Relaxed structures: I4/mmm In(001) on C2/m Ni3Sn4(100)

8 cells of In(001) on 4 of Ni3Sn4(100), with [010] along [011]; the film is strained by −0.4% and −3.5% in the plane and +4.4% along its normal. The learned potential PET-MAD placed the film on the substrate, for up to three pairs of terminations. DFT then relaxed up to 6 Å on each side of the interface, with the rest of the substrate held and the rest of the film rigid, and the same atoms of each slab alone.

The interface (In40Ni24Sn32), relaxed in r2SCAN+rVV10:
96
Lattice="4.0406 5.2005 0 -8.0812 10.401 0 0 0 35.84" pbc="T T F"
Sn -2.023 5.794 6.907
Sn 2.018 5.794 6.907
Sn -6.063 10.994 6.907
Sn -2.023 10.994 6.907
Sn -0.004 3.583 7.841
Sn -4.044 8.783 7.841
Sn -0.004 8.783 7.841
Sn -4.044 13.984 7.841
Ni -0.004 1.033 8.625
Ni -4.044 6.234 8.625
Ni -0.004 6.234 8.625
Ni -4.044 11.434 8.625
Ni -2.021 4.712 9.358
Ni 2.02 4.712 9.358
Ni -6.061 9.912 9.358
Ni -2.021 9.912 9.358
Sn -2.023 7.347 9.805
Sn 2.018 7.347 9.805
Sn -6.064 12.547 9.805
Sn -2.023 12.547 9.805
Sn -0.001 4.986 10.974
Sn -4.042 10.187 10.974
Sn -0.001 10.187 10.974
Sn -4.042 15.387 10.974
Ni -2.021 3.622 11.851
Ni 2.019 3.622 11.851
Ni -6.062 8.822 11.851
Ni -2.021 8.822 11.851
Sn -0.001 2.221 12.692
Sn -4.041 7.419 12.693
Sn -0.01 7.412 12.691
Sn -4.033 12.626 12.695
Sn -2.059 5.137 13.838
Sn 2.024 5.157 13.821
Sn -2.015 10.335 13.841
Sn -6.039 10.361 13.835
Ni 2.027 2.617 14.387
Ni -2.023 7.738 14.396
Ni 1.994 7.753 14.389
Ni -2.002 12.972 14.386
Ni 0.025 1.094 15.105
Ni -0.04 6.241 15.138
Ni -4.014 11.492 15.101
Ni -4.055 6.234 15.156
Sn -0.053 3.718 15.7
Sn -4.023 8.857 15.695
Sn -0.015 8.856 15.728
Sn -3.997 14.139 15.739
Sn 2 6.448 16.718
Sn -2.091 6.483 16.844
Sn -1.987 11.719 16.825
Sn -6.001 11.906 16.765
Ni -4.066 10.495 17.538
Ni 0.092 0.212 17.686
Ni 0.01 5.2 17.815
Ni -0.058 10.246 17.814
In -6.044 9.076 18.436
In -0.261 2.647 18.72
In 2.307 4.043 18.778
In -2.38 9.093 18.776
In 0.237 7.696 18.872
In -2.038 4.912 19.502
In -4.583 6.782 19.693
In -4.434 11.743 19.688
In -7.597 10.713 20.512
In 0.491 5.526 21.189
In -2.178 7.407 21.616
In -1.268 2.561 21.742
In -4.998 9.293 21.671
In 0.049 9.595 21.812
In -5.334 13.727 21.823
In -2.544 11.549 21.946
In 0.711 2.881 24.146
In -1.815 4.832 24.146
In 2.731 5.482 24.146
In -4.34 6.782 24.146
In 0.206 7.432 24.146
In -2.32 9.382 24.146
In -4.845 11.332 24.146
In -2.825 13.932 24.146
In -1.564 2.551 26.566
In 0.457 5.151 26.566
In -2.069 7.101 26.566
In -4.594 9.051 26.566
In -0.049 9.701 26.566
In -7.12 11.002 26.566
In -2.574 11.652 26.566
In -5.099 13.602 26.566
In 0.709 2.879 28.994
In -1.816 4.829 28.994
In 2.729 5.479 28.994
In -4.342 6.779 28.994
In 0.204 7.429 28.994
In -2.321 9.38 28.994
In -4.847 11.33 28.994
In -2.827 13.93 28.994

The strained slab of I4/mmm In(001) alone (In40), relaxed in r2SCAN+rVV10:
40
Lattice="4.0406 5.2005 0 -8.0812 10.401 0 0 0 23.04" pbc="T T F"
In 0.695 2.919 6.673
In -1.83 4.869 6.673
In 2.715 5.519 6.673
In -4.356 6.819 6.673
In 0.19 7.469 6.673
In -2.335 9.419 6.673
In -4.861 11.37 6.673
In -2.84 13.97 6.673
In -1.577 2.592 9.101
In 0.443 5.193 9.101
In -2.083 7.143 9.101
In -4.608 9.093 9.101
In -0.062 9.743 9.101
In -7.133 11.043 9.101
In -2.588 11.693 9.101
In -5.113 13.644 9.101
In 0.698 2.919 11.519
In -1.827 4.869 11.519
In 2.719 5.519 11.519
In -4.352 6.819 11.519
In 0.193 7.469 11.519
In -2.332 9.419 11.519
In -4.857 11.37 11.519
In -2.837 13.97 11.519
In -1.576 2.588 13.938
In 0.444 5.188 13.938
In -2.081 7.139 13.938
In -4.607 9.089 13.938
In -0.061 9.739 13.938
In -7.132 11.039 13.938
In -2.586 11.689 13.938
In -5.112 13.639 13.938
In 0.697 2.916 16.366
In -1.829 4.867 16.366
In 2.717 5.517 16.366
In -4.354 6.817 16.366
In 0.192 7.467 16.366
In -2.334 9.417 16.366
In -4.859 11.367 16.366
In -2.839 13.968 16.366

The interface (In40Ni24Sn32), relaxed in r2SCAN+rVV10:
96
Lattice="4.0406 5.2005 0 -8.0812 10.401 0 0 0 35.84" pbc="T T F"
Sn -2.022 3.26 6.663
Sn 2.019 3.26 6.663
Sn -6.062 8.461 6.663
Sn -2.022 8.461 6.663
Ni -0.002 2.052 7.58
Ni -4.043 7.253 7.58
Ni -0.002 7.253 7.58
Ni -4.043 12.453 7.58
Sn -2.021 5.788 8.245
Sn 2.02 5.788 8.245
Sn -6.061 10.989 8.245
Sn -2.021 10.989 8.245
Sn -0.001 3.597 9.46
Sn -4.042 8.798 9.46
Sn -0.001 8.798 9.46
Sn -4.042 13.998 9.46
Ni -0.002 0.982 10.005
Ni -4.043 6.183 10.005
Ni -0.002 6.183 10.005
Ni -4.043 11.383 10.005
Ni -2.021 4.711 10.774
Ni 2.02 4.711 10.774
Ni -6.062 9.911 10.774
Ni -2.021 9.911 10.774
Sn -2.023 7.305 11.289
Sn 2.017 7.305 11.289
Sn -6.064 12.505 11.289
Sn -2.023 12.505 11.289
Sn 0.004 5.031 12.455
Sn -4.043 10.23 12.457
Sn 0 10.234 12.455
Sn -4.039 15.432 12.459
Ni -2.014 3.62 13.293
Ni 2.023 3.626 13.312
Ni -6.064 8.82 13.308
Ni -2.016 8.818 13.292
Sn 0.011 2.232 14.141
Sn -4.036 7.443 14.138
Sn 0.016 7.435 14.139
Sn -4.041 12.631 14.14
Sn -1.997 5.122 15.31
Sn -2.009 10.306 15.315
Sn 2.042 5.123 15.36
Sn -6.058 10.299 15.359
Ni -2.014 7.743 15.805
Ni 2.049 7.748 15.803
Ni -6.057 12.947 15.818
Ni -2.003 12.918 15.807
Ni 0.008 1.047 16.539
Ni -4.021 6.242 16.504
Ni 0.005 6.256 16.527
Ni -4.03 11.427 16.513
Sn -0.005 3.676 17.196
Sn 0.012 8.867 17.179
Sn -4.008 14.027 17.206
Sn -4.028 8.851 17.255
In -6.031 11.859 18.244
In -2.048 6.479 18.264
In 1.891 6.637 18.323
In -2.064 11.652 18.252
In -1.377 9.186 19.788
In -0.971 3.864 19.949
In -4.238 15.339 19.866
In -5.38 8.729 19.954
In -5.321 11.597 21.047
In -1.742 6.463 21.334
In 1.335 5.176 21.616
In 0.815 8.27 21.708
In -0.774 11.388 21.884
In -3.316 9.278 22.028
In 0.143 2.115 22.132
In -3.33 13.479 22.204
In 0.046 4.581 24.377
In -2.479 6.532 24.377
In 2.067 7.182 24.377
In -5.004 8.482 24.377
In -0.459 9.132 24.377
In -7.53 10.432 24.377
In -2.984 11.082 24.377
In -5.51 13.032 24.377
In 0.297 2.301 26.797
In -2.228 4.251 26.797
In 2.317 4.901 26.797
In -4.754 6.201 26.797
In -0.208 6.851 26.797
In -2.733 8.801 26.797
In -5.259 10.751 26.797
In -3.238 13.352 26.797
In 0.045 4.579 29.225
In -2.481 6.529 29.225
In 2.065 7.179 29.225
In -5.006 8.479 29.225
In -0.461 9.13 29.225
In -7.532 10.43 29.225
In -2.986 11.08 29.225
In -5.511 13.03 29.225

The interface (In40Ni24Sn32), relaxed in r2SCAN+rVV10:
96
Lattice="4.0406 5.2005 0 -8.0812 10.401 0 0 0 35.84" pbc="T T F"
Sn -0.003 3.753 6.626
Sn -4.043 8.953 6.626
Sn -0.003 8.953 6.626
Sn -4.043 14.154 6.626
Ni 0 1.063 7.41
Ni -4.041 6.263 7.41
Ni 0 6.264 7.41
Ni -4.041 11.464 7.41
Ni -2.022 4.776 8.082
Ni 2.018 4.776 8.082
Ni -6.063 9.976 8.082
Ni -2.022 9.976 8.082
Sn -2.022 7.406 8.377
Sn 2.018 7.406 8.377
Sn -6.063 12.607 8.377
Sn -2.022 12.607 8.377
Sn -0.001 4.99 9.696
Sn -4.041 10.19 9.696
Sn -0.001 10.19 9.696
Sn -4.041 15.391 9.696
Ni -2.02 3.611 10.53
Ni 2.02 3.611 10.53
Ni -6.061 8.811 10.53
Ni -2.02 8.811 10.53
Sn 0 2.22 11.337
Sn -4.041 7.42 11.337
Sn 0 7.421 11.337
Sn -4.041 12.621 11.337
Sn -2.036 5.154 12.533
Sn 2.022 5.153 12.52
Sn -6.046 10.341 12.532
Sn -2.018 10.343 12.54
Ni -2.021 7.743 13.029
Ni 2.02 7.75 13.018
Ni -6.061 12.933 12.996
Ni -2.018 12.927 13.017
Ni 0.012 1.062 13.822
Ni -0.007 6.278 13.834
Ni -4.046 6.268 13.87
Ni -4.034 11.457 13.858
Sn 0.009 3.649 14.308
Sn -4.045 8.844 14.339
Sn -4.043 14.033 14.301
Sn -0.004 8.864 14.355
Sn -2.024 6.606 15.547
Sn 2.031 6.63 15.486
Sn -6.065 11.8 15.519
Sn -2.017 11.798 15.57
Ni 0.016 5.196 16.227
Ni 4.012 5.174 16.228
Ni -4.011 5.172 16.341
Ni -4.062 10.372 16.297
Sn 1.993 3.845 17.131
Sn -6.121 9.071 17.14
Sn -2.021 9.075 17.163
Sn -1.95 3.888 17.272
In 0.286 6.533 18.369
In -0.315 1.026 18.492
In -3.95 6.23 18.656
In -4.068 11.124 18.725
In 1.834 2.527 19.782
In -6.242 8.139 19.855
In -1.702 8.121 19.9
In -1.062 4.036 20.114
In 1.847 5.441 20.709
In -2.485 10.651 21.398
In -3.965 7.405 21.687
In 0.485 9.493 21.666
In -5.58 10.472 21.779
In -4.299 13.772 21.866
In -0.121 1.943 22.152
In -0.568 6.441 22.154
In -0.249 4.257 24.341
In -2.775 6.207 24.341
In 1.771 6.857 24.341
In -5.3 8.157 24.341
In -0.754 8.807 24.341
In -7.825 10.107 24.341
In -3.28 10.758 24.341
In -5.805 12.708 24.341
In 0.002 1.976 26.761
In -2.524 3.926 26.761
In 2.022 4.576 26.761
In -0.503 6.527 26.761
In -3.029 8.477 26.761
In -5.554 10.427 26.761
In -1.009 11.077 26.761
In -3.534 13.027 26.761
In -0.251 4.255 29.189
In -2.776 6.205 29.189
In 1.769 6.855 29.189
In -5.302 8.155 29.189
In -0.756 8.805 29.189
In -7.827 10.105 29.189
In -3.281 10.755 29.189
In -5.807 12.705 29.189
